Relaxed structures from a DFT study of the Σ21 (4-21)[11-2] symmetric tilt grain boundary in L12 Al3Sc

They can include metastable forms and reference structures, such as a clean host or a free molecule. Learned potentials proposed many of the starting structures, and made any amorphous part.

One form of the boundary (84 Al and 28 Sc atoms), relaxed in r2SCAN:
112
Lattice="5.0051 -7.6453 0 5.0051 7.6453 0 0 0 25.9168" pbc="T T T"
Al 2.498 -0.534 0.188
Sc 7.503 -0.533 0.238
Al 3.334 -3.304 0.674
Al 3.351 4.351 0.675
Sc 4.159 1.61 1.106
Al 4.16 -6.008 1.155
Al 5.008 -1.093 1.527
Al 5.007 6.572 1.518
Al 5.847 3.779 2.011
Sc 5.846 -3.874 2.054
Al 1.687 1.1 2.526
Al 6.595 1.129 2.621
Sc 2.494 -1.596 2.776
Al 7.5 -1.637 2.836
Al 3.266 -4.389 3.44
Al 3.41 3.197 3.354
Sc 9.161 0.521 3.802
Al 4.119 0.541 3.935
Al 4.994 -2.123 4.071
Al 5.02 5.417 4.051
Al 5.555 -4.925 5.355
Sc 7.536 -2.727 5.355
Al 2.558 -2.565 5.355
Al 1.618 -0.066 5.355
Al 6.577 -0.064 5.355
Sc 5.747 2.761 5.355
Al 4.994 -2.123 6.64
Al 5.02 5.417 6.66
Al 4.119 0.541 6.775
Sc 9.161 0.521 6.909
Al 3.266 -4.389 7.271
Al 3.41 3.197 7.357
Sc 2.494 -1.596 7.935
Al 7.5 -1.637 7.875
Al 6.595 1.129 8.09
Al 1.687 1.1 8.185
Sc 5.846 -3.874 8.657
Al 5.847 3.779 8.7
Al 5.008 -1.093 9.184
Al 5.007 6.572 9.192
Al 4.16 -6.008 9.555
Sc 4.159 1.61 9.605
Al 3.334 -3.304 10.037
Al 3.351 4.351 10.036
Al 2.498 -0.534 10.523
Sc 7.503 -0.533 10.473
Al 1.668 2.187 10.93
Al 6.663 2.196 10.904
Al 5.853 -2.749 11.387
Sc 5.856 4.925 11.422
Al 0 0 11.835
Al 5.005 0 11.835
Sc 4.155 -4.925 12.247
Al 4.157 2.749 12.282
Al 8.342 -2.187 12.739
Al 3.347 -2.196 12.766
Al 7.512 0.534 13.146
Sc 2.507 0.533 13.197
Al 6.659 -4.351 13.633
Al 6.676 3.304 13.632
Sc 5.851 -1.61 14.064
Al 5.85 6.008 14.114
Al 5.003 -6.572 14.477
Al 5.003 1.093 14.486
Al 4.163 -3.779 14.97
Sc 4.164 3.874 15.013
Al 8.323 -1.1 15.484
Al 3.415 -1.129 15.579
Sc 7.516 1.596 15.735
Al 2.511 1.637 15.794
Al 6.6 -3.197 16.312
Al 6.744 4.389 16.399
Sc 0.849 -0.521 16.761
Al 5.891 -0.541 16.894
Al 4.99 -5.417 17.009
Al 5.016 2.123 17.029
Sc 4.264 -2.761 18.314
Al 3.433 0.064 18.314
Al 8.392 0.066 18.314
Al 7.452 2.565 18.314
Sc 2.474 2.727 18.314
Al 4.455 4.925 18.314
Al 4.99 -5.417 19.619
Al 5.016 2.123 19.599
Al 5.891 -0.541 19.734
Sc 0.849 -0.521 19.867
Al 6.744 4.389 20.229
Al 6.6 -3.197 20.315
Al 2.511 1.637 20.833
Sc 7.516 1.596 20.893
Al 3.415 -1.129 21.048
Al 8.323 -1.1 21.143
Sc 4.164 3.874 21.615
Al 4.163 -3.779 21.658
Al 5.003 1.093 22.142
Al 5.003 -6.572 22.151
Al 5.85 6.008 22.514
Sc 5.851 -1.61 22.564
Al 6.659 -4.351 22.994
Al 6.676 3.304 22.996
Sc 2.507 0.533 23.431
Al 7.512 0.534 23.482
Al 3.347 -2.196 23.862
Al 8.342 -2.187 23.888
Al 4.157 2.749 24.346
Sc 4.155 -4.925 24.381
Al 0 0 24.793
Al 5.005 0 24.793
Al 5.853 -2.749 25.24
Sc 5.856 4.925 25.206
Al 1.668 2.187 25.698
Al 6.663 2.196 25.724

One form of the boundary (84 Al and 28 Sc atoms), relaxed in r2SCAN:
112
Lattice="5.0051 -7.6453 0 5.0051 7.6453 0 0 0 25.6511" pbc="T T T"
Al 4.992 -3.903 0.281
Al 4.995 3.735 0.282
Al 0.836 0.996 0.715
Sc 5.833 1.006 0.738
Al 1.652 -1.727 1.203
Al 6.656 -1.73 1.18
Sc 2.485 3.211 1.603
Al 7.497 3.199 1.607
Al 8.338 0.427 2.075
Al 3.343 0.46 2.112
Sc 4.146 -2.29 2.563
Al 4.151 5.382 2.574
Al 4.983 -4.996 2.928
Al 4.985 2.692 2.914
Al 5.863 -0.154 3.416
Sc 0.829 -0.109 3.411
Al 6.654 -2.793 3.961
Al 6.638 4.862 4.01
Al 2.443 2.146 4.166
Sc 7.462 2.123 4.196
Al 8.384 -0.657 4.829
Al 3.275 -0.731 4.918
Al 4.159 -3.373 5.279
Al 4.967 1.44 5.321
Sc 4.121 4.178 5.292
Al 4.978 -6.063 5.463
Sc 5.857 -1.08 6.352
Al 2.595 1.265 6.586
Al 6.554 -3.874 6.723
Al 6.665 3.825 6.693
Al 7.593 1.216 6.802
Sc 0.824 -1.001 7.052
Al 5.004 1.778 7.85
Al 4.999 -5.997 8.016
Sc 4.145 -3.208 8.19
Al 4.192 4.446 8.157
Al 8.335 -0.562 8.578
Al 3.373 -0.478 8.569
Sc 2.493 2.289 9.177
Al 7.485 2.327 9.167
Al 6.664 -2.621 9.402
Al 6.674 5.031 9.451
Sc 5.849 0.069 9.944
Al 0.859 0.039 9.965
Al 5.015 -4.79 10.478
Al 5.011 2.815 10.451
Al 4.177 -2.084 10.85
Sc 4.171 5.52 10.843
Al 3.353 0.605 11.314
Al 8.362 0.631 11.281
Al 2.517 3.363 11.783
Sc 7.517 3.373 11.777
Al 1.673 -1.555 12.209
Al 6.675 -1.551 12.189
Sc 0.846 1.184 12.66
Al 5.861 1.167 12.668
Al 5.015 -3.735 13.108
Al 5.018 3.903 13.106
Al 9.174 -0.996 13.54
Sc 4.177 -1.006 13.563
Al 3.354 1.73 14.006
Al 8.358 1.727 14.028
Al 2.513 -3.199 14.432
Sc 7.525 -3.211 14.428
Al 6.667 -0.46 14.937
Al 1.672 -0.427 14.9
Al 5.859 -5.382 15.399
Sc 5.864 2.29 15.389
Al 5.025 -2.692 15.74
Al 5.027 4.996 15.754
Sc 9.181 0.109 16.236
Al 4.147 0.154 16.242
Al 3.372 -4.862 16.836
Al 3.356 2.793 16.787
Sc 2.548 -2.123 17.021
Al 7.568 -2.146 16.992
Al 1.626 0.657 17.654
Al 6.735 0.731 17.743
Sc 5.89 -4.178 18.118
Al 5.043 -1.44 18.146
Al 5.851 3.373 18.105
Al 5.032 6.063 18.288
Sc 4.153 1.08 19.177
Al 7.416 -1.265 19.412
Al 3.345 -3.825 19.518
Al 3.456 3.874 19.549
Al 2.417 -1.216 19.628
Sc 9.186 1.001 19.878
Al 5.006 -1.778 20.676
Al 5.011 5.997 20.842
Al 5.818 -4.446 20.983
Sc 5.866 3.208 21.016
Al 6.637 0.478 21.394
Al 1.675 0.562 21.404
Al 2.525 -2.327 21.993
Sc 7.517 -2.289 22.003
Al 3.346 2.621 22.227
Al 3.337 -5.031 22.276
Sc 4.161 -0.069 22.769
Al 9.151 -0.039 22.79
Al 4.999 -2.815 23.276
Al 4.995 4.79 23.304
Sc 5.839 -5.52 23.668
Al 5.833 2.084 23.675
Al 1.648 -0.631 24.106
Al 6.657 -0.605 24.139
Sc 2.493 -3.373 24.603
Al 7.494 -3.363 24.608
Al 3.335 1.551 25.014
Al 8.337 1.555 25.035
Al 4.149 -1.167 25.494
Sc 9.164 -1.184 25.486

One form of the boundary (84 Al and 28 Sc atoms), relaxed in r2SCAN:
112
Lattice="5.0051 -7.6453 0 5.0051 7.6453 0 0 0 25.853" pbc="T T T"
Al 1.664 2.188 0.193
Sc 6.665 2.167 0.199
Al 2.508 -0.531 0.612
Al 7.503 -0.545 0.626
Al 3.352 -3.292 1.078
Sc 3.343 4.367 1.088
Al 4.151 1.637 1.533
Al 4.163 -5.991 1.565
Sc 5.005 -1.059 1.95
Al 4.998 6.594 1.906
Al 5.842 3.765 2.395
Al 5.851 -3.841 2.458
Sc 1.634 1.081 2.917
Al 6.636 1.1 2.979
Al 2.519 -1.643 3.23
Al 7.488 -1.59 3.275
Sc 3.31 -4.419 3.819
Al 3.338 3.192 3.797
Al 9.166 0.553 4.301
Al 4.094 0.544 4.359
Sc 4.986 5.478 4.371
Al 5.01 -2.199 4.488
Al 5.782 -4.994 5.75
Al 7.478 -2.838 5.75
Al 2.428 -2.599 5.75
Sc 6.69 -0.054 5.75
Al 1.614 -0.005 5.75
Al 5.66 2.817 5.75
Al 5.01 -2.199 7.012
Al 4.094 0.544 7.141
Sc 4.986 5.478 7.128
Al 9.166 0.553 7.199
Sc 3.31 -4.419 7.68
Al 3.338 3.192 7.702
Al 7.488 -1.59 8.225
Al 2.519 -1.643 8.27
Al 6.636 1.1 8.521
Sc 1.634 1.081 8.582
Al 5.851 -3.841 9.042
Al 5.842 3.765 9.105
Sc 5.005 -1.059 9.55
Al 4.998 6.594 9.594
Al 4.163 -5.991 9.934
Al 4.151 1.637 9.967
Al 3.352 -3.292 10.422
Sc 3.343 4.367 10.411
Al 2.508 -0.531 10.888
Al 7.503 -0.545 10.874
Al 1.664 2.188 11.307
Sc 6.665 2.167 11.301
Al 5.842 -2.74 11.758
Al 5.849 4.904 11.779
Sc 0 0 12.213
Al 5.005 0 12.213
Al 4.162 -4.904 12.647
Al 4.169 2.74 12.669
Sc 3.345 -2.167 13.126
Al 8.346 -2.188 13.119
Al 7.502 0.531 13.538
Al 2.507 0.545 13.552
Sc 6.667 -4.367 14.015
Al 6.658 3.292 14.005
Al 5.859 -1.637 14.459
Al 5.847 5.991 14.492
Al 5.012 -6.594 14.832
Sc 5.005 1.059 14.876
Al 4.169 -3.765 15.321
Al 4.159 3.841 15.385
Sc 8.376 -1.081 15.844
Al 3.374 -1.1 15.905
Al 2.522 1.59 16.202
Al 7.491 1.643 16.156
Al 6.672 -3.192 16.724
Sc 6.7 4.419 16.746
Al 0.844 -0.553 17.227
Sc 5.025 -5.478 17.298
Al 5.916 -0.544 17.285
Al 5 2.199 17.414
Al 4.351 -2.817 18.676
Al 8.397 0.005 18.676
Sc 3.32 0.054 18.676
Al 7.582 2.599 18.676
Al 2.532 2.838 18.676
Al 4.228 4.994 18.676
Al 5 2.199 19.939
Sc 5.025 -5.478 20.055
Al 0.844 -0.553 20.125
Al 5.916 -0.544 20.067
Al 6.672 -3.192 20.629
Sc 6.7 4.419 20.607
Al 2.522 1.59 21.151
Al 7.491 1.643 21.196
Al 3.374 -1.1 21.448
Sc 8.376 -1.081 21.509
Al 4.169 -3.765 22.031
Al 4.159 3.841 21.968
Al 5.012 -6.594 22.52
Sc 5.005 1.059 22.477
Al 5.859 -1.637 22.894
Al 5.847 5.991 22.861
Sc 6.667 -4.367 23.338
Al 6.658 3.292 23.348
Al 2.507 0.545 23.801
Al 7.502 0.531 23.814
Sc 3.345 -2.167 24.227
Al 8.346 -2.188 24.234
Al 4.162 -4.904 24.706
Al 4.169 2.74 24.684
Sc 0 0 25.14
Al 5.005 0 25.14
Al 5.842 -2.74 25.595
Al 5.849 4.904 25.574

One form of the boundary (162 Al and 54 Sc atoms), relaxed in r2SCAN:
216
Lattice="10.0101 0 0 0 15.2907 0 0 0 25.0363" pbc="T T T"
Sc 2.509 7.107 0.217
Al 7.518 7.123 0.17
Al 2.495 14.72 0.314
Sc 7.488 14.756 0.344
Al 3.36 4.326 0.587
Al 8.359 4.332 0.578
Al 8.309 12.031 0.844
Al 3.308 12.031 0.885
Sc 4.186 1.594 1.075
Al 9.197 1.622 1.078
Al 4.146 9.319 1.223
Sc 9.145 9.327 1.23
Al 5.011 6.567 1.444
Al 0.002 6.562 1.451
Al 10.009 14.158 1.682
Al 4.996 14.17 1.754
Sc 0.858 3.745 1.949
Al 5.858 3.757 1.918
Al 0.784 11.473 2.304
Sc 5.784 11.459 2.279
Al 1.704 1.038 2.469
Al 6.631 1.138 2.577
Al 1.606 8.758 2.581
Al 6.681 8.774 2.573
Al 2.488 5.983 2.71
Sc 7.496 6.038 2.657
Al 7.5 13.598 3.128
Sc 2.462 13.604 3.183
Al 3.389 3.158 3.27
Al 8.294 3.279 3.292
Sc 9.178 0.609 3.697
Sc 4.135 8.088 3.71
Al 3.296 10.873 3.688
Al 8.253 10.947 3.74
Al 9.116 8.155 3.83
Al 4.19 0.53 3.851
Al 5.009 5.378 3.891
Al 9.997 5.497 3.905
Al 1.627 0.246 5.172
Sc 5.782 2.746 5.172
Al 0.538 2.818 5.172
Sc 2.527 4.927 5.172
Al 7.576 5.058 5.172
Al 1.549 7.525 5.172
Al 6.617 7.502 5.172
Sc 0.808 10.325 5.172
Al 5.766 10.25 5.172
Al 4.944 13.008 5.172
Al 9.766 13.247 5.172
Al 6.682 15.207 5.172
Al 9.997 5.497 6.439
Al 4.19 0.53 6.492
Al 5.009 5.378 6.453
Al 9.116 8.155 6.514
Sc 9.178 0.609 6.647
Sc 4.135 8.088 6.634
Al 8.253 10.947 6.604
Al 3.296 10.873 6.656
Al 3.389 3.158 7.074
Al 8.294 3.279 7.052
Sc 2.462 13.604 7.161
Al 7.5 13.598 7.216
Al 2.488 5.983 7.634
Sc 7.496 6.038 7.687
Al 6.631 1.138 7.766
Al 1.606 8.758 7.763
Al 6.681 8.774 7.771
Al 1.704 1.038 7.875
Al 0.784 11.473 8.04
Sc 5.784 11.459 8.065
Sc 0.858 3.745 8.395
Al 5.858 3.757 8.426
Al 4.996 14.17 8.59
Al 10.009 14.158 8.662
Al 0.002 6.562 8.893
Al 5.011 6.567 8.9
Al 4.146 9.319 9.121
Sc 9.145 9.327 9.114
Sc 4.186 1.594 9.269
Al 9.197 1.622 9.266
Al 3.308 12.031 9.459
Al 8.309 12.031 9.5
Al 3.36 4.326 9.757
Al 8.359 4.332 9.766
Al 2.495 14.72 10.03
Sc 7.488 14.756 10
Sc 2.509 7.107 10.127
Al 7.518 7.123 10.174
Al 1.647 9.858 10.408
Al 6.654 9.869 10.434
Al 1.694 2.162 10.63
Al 6.679 2.175 10.619
Sc 0.814 12.56 10.884
Al 5.817 12.57 10.86
Al 0.864 4.887 11.086
Sc 5.871 4.904 11.11
Al 0 0 11.431
Al 5.005 0 11.431
Al 0 7.645 11.431
Al 5.005 7.645 11.431
Sc 4.139 10.386 11.752
Al 9.146 10.404 11.776
Al 4.193 2.721 12.002
Sc 9.196 2.73 11.978
Al 3.331 13.116 12.243
Al 8.316 13.129 12.232
Al 3.356 5.422 12.428
Al 8.363 5.432 12.454
Al 2.492 8.168 12.688
Sc 7.502 8.184 12.735
Al 7.515 0.571 12.832
Sc 2.522 0.535 12.862
Al 1.651 10.959 13.096
Al 6.65 10.965 13.105
Al 1.701 3.259 13.362
Al 6.702 3.26 13.404
Al 0.813 13.669 13.596
Sc 5.825 13.696 13.593
Sc 0.865 5.963 13.748
Al 5.865 5.972 13.741
Al 4.999 8.723 13.962
Al 10.008 8.729 13.969
Al 0.001 1.132 14.2
Al 5.014 1.121 14.272
Al 4.152 11.533 14.436
Sc 9.152 11.546 14.467
Sc 4.227 3.832 14.798
Al 9.226 3.818 14.822
Al 8.306 14.252 14.987
Al 3.33 6.516 15.091
Al 8.404 6.533 15.099
Al 3.379 14.153 15.096
Sc 2.514 9.253 15.175
Al 7.523 9.308 15.228
Al 2.51 1.692 15.646
Sc 7.548 1.686 15.701
Al 1.716 12.012 15.81
Al 6.621 12.132 15.788
Al 6.714 4.418 16.206
Sc 5.876 7.202 16.228
Sc 0.832 14.682 16.215
Al 1.757 4.344 16.258
Al 0.894 7.135 16.348
Al 0.013 9.794 16.423
Al 5.001 9.913 16.409
Al 5.82 14.76 16.37
Al 3.328 0.084 17.69
Al 0.245 2.044 17.69
Al 5.067 2.283 17.69
Al 4.244 5.041 17.69
Sc 9.202 4.965 17.69
Al 3.393 7.788 17.69
Al 8.461 7.766 17.69
Al 2.434 10.233 17.69
Sc 7.484 10.364 17.69
Sc 4.228 12.545 17.69
Al 9.472 12.472 17.69
Al 8.383 15.044 17.69
Al 0.894 7.135 19.032
Al 0.013 9.794 18.957
Al 5.001 9.913 18.971
Al 5.82 14.76 19.011
Al 1.757 4.344 19.123
Al 6.714 4.418 19.174
Sc 5.876 7.202 19.153
Sc 0.832 14.682 19.165
Al 1.716 12.012 19.57
Al 6.621 12.132 19.592
Al 2.51 1.692 19.734
Sc 7.548 1.686 19.68
Sc 2.514 9.253 20.205
Al 7.523 9.308 20.152
Al 3.33 6.516 20.289
Al 8.404 6.533 20.281
Al 3.379 14.153 20.285
Al 8.306 14.252 20.393
Sc 4.227 3.832 20.583
Al 9.226 3.818 20.559
Al 4.152 11.533 20.944
Sc 9.152 11.546 20.913
Al 5.014 1.121 21.108
Al 0.001 1.132 21.18
Al 4.999 8.723 21.418
Al 10.008 8.729 21.411
Sc 0.865 5.963 21.633
Al 5.865 5.972 21.64
Al 0.813 13.669 21.784
Sc 5.825 13.696 21.787
Al 1.701 3.259 22.018
Al 6.702 3.26 21.977
Al 1.651 10.959 22.284
Al 6.65 10.965 22.275
Sc 2.522 0.535 22.518
Al 7.515 0.571 22.548
Sc 7.502 8.184 22.645
Al 2.492 8.168 22.692
Al 8.363 5.432 22.926
Al 3.356 5.422 22.952
Al 3.331 13.116 23.137
Al 8.316 13.129 23.148
Al 4.193 2.721 23.378
Sc 9.196 2.73 23.402
Sc 4.139 10.386 23.628
Al 9.146 10.404 23.604
Al 0 0 23.949
Al 5.005 0 23.949
Al 0 7.645 23.949
Al 5.005 7.645 23.949
Al 0.864 4.887 24.294
Sc 5.871 4.904 24.27
Sc 0.814 12.56 24.496
Al 5.817 12.57 24.52
Al 1.694 2.162 24.75
Al 6.679 2.175 24.761
Al 6.654 9.869 24.946
Al 1.647 9.858 24.973

The cleaved cell (84 Al and 28 Sc atoms), relaxed in r2SCAN:
112
Lattice="5.0051 -7.6453 0 5.0051 7.6453 0 0 0 38.9168" pbc="T T F"
Al 5.729 2.773 6.892
Al 4.922 5.413 7.11
Al 5.001 -2.026 7.217
Sc 9.295 0.535 7.52
Al 4.242 0.574 7.488
Al 3.266 -4.369 7.896
Al 3.344 3.35 8.022
Al 7.501 -1.673 8.214
Sc 2.479 -1.556 8.376
Al 1.773 1.167 8.741
Al 6.709 1.026 8.77
Sc 5.828 -3.812 9.292
Al 5.851 3.88 9.351
Al 5.028 6.551 9.73
Al 5.01 -1.076 9.789
Al 4.18 -5.985 10.148
Sc 4.233 1.651 10.243
Al 3.328 -3.264 10.614
Al 3.358 4.398 10.633
Al 2.516 -0.506 11.075
Sc 7.542 -0.532 11.076
Al 1.701 2.205 11.517
Al 6.708 2.211 11.519
Al 5.871 -2.72 11.978
Sc 5.867 4.949 12.015
Al 0.028 0.019 12.423
Al 5.034 0.018 12.433
Sc 4.185 -4.902 12.84
Al 4.186 2.772 12.894
Al 8.372 -2.162 13.344
Al 3.366 -2.167 13.356
Al 7.539 0.55 13.744
Sc 2.53 0.552 13.786
Al 6.687 -4.333 14.236
Al 6.701 3.33 14.23
Sc 5.87 -1.59 14.659
Al 5.87 6.034 14.705
Al 5.026 -6.553 15.069
Al 5.027 1.121 15.081
Al 4.189 -3.76 15.568
Sc 4.192 3.901 15.619
Al 8.348 -1.072 16.069
Al 3.43 -1.098 16.164
Sc 7.541 1.623 16.334
Al 2.537 1.656 16.391
Al 6.648 -3.178 16.905
Al 6.759 4.41 16.998
Sc 0.871 -0.501 17.354
Al 5.92 -0.513 17.486
Al 5.018 -5.412 17.602
Al 5.038 2.147 17.624
Sc 4.289 -2.74 18.77
Al 3.452 0.082 18.904
Al 8.405 0.092 18.91
Al 7.476 2.593 18.911
Sc 2.488 2.741 18.913
Al 4.462 4.942 18.917
Al 4.996 -5.389 20.213
Al 5.029 2.142 20.194
Al 5.895 -0.524 20.33
Sc 0.863 -0.501 20.465
Al 6.761 4.411 20.826
Al 6.6 -3.172 20.902
Al 2.518 1.653 21.432
Sc 7.522 1.621 21.491
Al 3.426 -1.112 21.647
Al 8.33 -1.077 21.731
Sc 4.173 3.896 22.198
Al 4.169 -3.757 22.259
Al 5.009 -6.557 22.747
Al 5.011 1.116 22.747
Al 5.851 6.027 23.123
Sc 5.856 -1.589 23.157
Al 6.667 -4.332 23.578
Al 6.677 3.324 23.596
Sc 2.508 0.549 24.031
Al 7.518 0.553 24.074
Al 3.345 -2.175 24.466
Al 8.357 -2.163 24.483
Al 4.169 2.76 24.939
Sc 4.165 -4.905 24.966
Al 0.012 0.018 25.407
Al 5.002 0.012 25.404
Al 5.85 -2.716 25.825
Sc 5.856 4.934 25.841
Al 1.687 2.21 26.263
Al 6.67 2.202 26.289
Al 2.515 -0.533 26.738
Sc 7.507 -0.532 26.734
Al 3.347 -3.272 27.201
Al 3.359 4.386 27.183
Al 4.16 -5.982 27.646
Sc 4.177 1.653 27.642
Al 5.013 -1.073 28.132
Al 4.997 6.569 28.091
Sc 5.878 -3.814 28.468
Al 5.844 3.841 28.547
Al 1.642 1.114 28.916
Al 6.672 1.093 28.991
Sc 2.501 -1.631 29.417
Al 7.498 -1.624 29.423
Al 3.397 -4.325 29.938
Al 3.319 3.195 29.947
Sc 9.114 0.579 30.335
Al 4.143 0.521 30.47
Al 5.003 -2.185 30.82
Al 4.99 5.473 30.765
Sc 5.888 2.738 31.191
Al 5.807 -4.875 31.258
Al 1.64 0.166 31.477
Al 6.518 -0.057 31.61
Sc 7.533 -2.705 32.025

The cleaved cell (84 Al and 28 Sc atoms), relaxed in r2SCAN:
112
Lattice="5.0051 -7.6453 0 5.0051 7.6453 0 0 0 38.9168" pbc="T T F"
Sc 7.534 -2.705 7.021
Al 2.424 -2.647 6.995
Al 6.472 -0.096 7.459
Al 1.625 0.004 7.482
Al 5.852 -4.936 7.788
Sc 5.849 2.72 7.803
Al 4.955 -2.2 8.201
Al 5.016 5.455 8.26
Al 4.135 0.531 8.673
Sc 9.095 0.542 8.68
Al 3.371 -4.344 9.066
Al 3.318 3.219 9.123
Al 7.473 -1.64 9.634
Sc 2.506 -1.63 9.722
Al 1.637 1.09 10.081
Al 6.647 1.09 10.055
Al 5.824 3.826 10.516
Sc 5.842 -3.838 10.558
Al 5.005 -1.084 10.929
Al 4.971 6.548 10.961
Al 4.143 -6.014 11.393
Sc 4.155 1.644 11.44
Al 3.33 -3.298 11.864
Al 3.329 4.365 11.873
Sc 7.487 -0.551 12.327
Al 2.496 -0.545 12.341
Al 1.66 2.189 12.781
Al 6.651 2.185 12.762
Al 5.833 -2.741 13.231
Sc 5.834 4.913 13.223
Al 4.987 -0.007 13.66
Al 10 -0.012 13.652
Sc 4.145 -4.933 14.086
Al 4.147 2.745 14.122
Al 3.325 -2.197 14.597
Al 8.334 -2.185 14.576
Sc 2.488 0.531 15.031
Al 7.5 0.53 14.986
Al 6.647 -4.352 15.474
Al 6.66 3.304 15.465
Sc 5.838 -1.608 15.903
Al 5.832 6.004 15.941
Al 4.988 -6.576 16.313
Al 4.992 1.096 16.316
Al 4.147 -3.778 16.799
Sc 4.151 3.874 16.858
Al 8.311 -1.098 17.328
Al 3.409 -1.132 17.42
Al 2.496 1.636 17.63
Sc 7.504 1.599 17.57
Al 6.574 -3.19 18.156
Al 6.746 4.393 18.234
Sc 0.841 -0.519 18.596
Al 5.878 -0.543 18.741
Al 4.974 -5.406 18.85
Al 5.012 2.125 18.869
Sc 2.469 2.727 20.148
Al 3.435 0.065 20.157
Al 8.389 0.078 20.158
Al 7.457 2.579 20.152
Al 4.452 4.922 20.165
Sc 4.27 -2.756 20.315
Al 5.019 2.13 21.439
Al 5.001 -5.432 21.46
Al 5.904 -0.531 21.585
Sc 0.852 -0.522 21.71
Al 6.741 4.395 22.076
Al 6.632 -3.196 22.163
Al 2.517 1.638 22.674
Sc 7.524 1.608 22.73
Al 3.414 -1.112 22.902
Al 8.332 -1.088 23.003
Al 4.176 -3.777 23.494
Sc 4.174 3.883 23.45
Al 5.009 -6.571 23.997
Al 5.012 1.102 23.98
Sc 5.854 -1.609 24.408
Al 5.852 6.016 24.365
Al 6.669 -4.352 24.829
Al 6.687 3.313 24.841
Sc 2.514 0.538 25.278
Al 7.521 0.538 25.329
Al 3.35 -2.185 25.716
Al 8.355 -2.172 25.732
Sc 4.17 -4.92 26.219
Al 4.174 2.761 26.178
Al 0.011 0 26.644
Al 5.024 0 26.633
Al 5.861 -2.739 27.09
Sc 5.856 4.932 27.055
Al 1.684 2.184 27.544
Al 6.7 2.207 27.581
Al 2.498 -0.526 27.979
Sc 7.526 -0.546 28.006
Al 3.319 -3.284 28.452
Al 3.368 4.373 28.479
Sc 4.215 1.633 28.807
Al 4.187 -6.006 28.916
Al 4.992 -1.089 29.267
Al 5.008 6.52 29.336
Sc 5.836 -3.819 29.764
Al 5.848 3.795 29.837
Al 1.755 1.15 30.299
Al 6.672 1.091 30.385
Sc 2.45 -1.6 30.67
Al 7.5 -1.689 30.877
Al 3.262 -4.4 31.113
Al 3.426 3.279 31.104
Al 4.187 0.539 31.479
Sc 9.297 0.513 31.552
Al 4.993 -2.018 31.837
Al 4.929 5.382 31.922
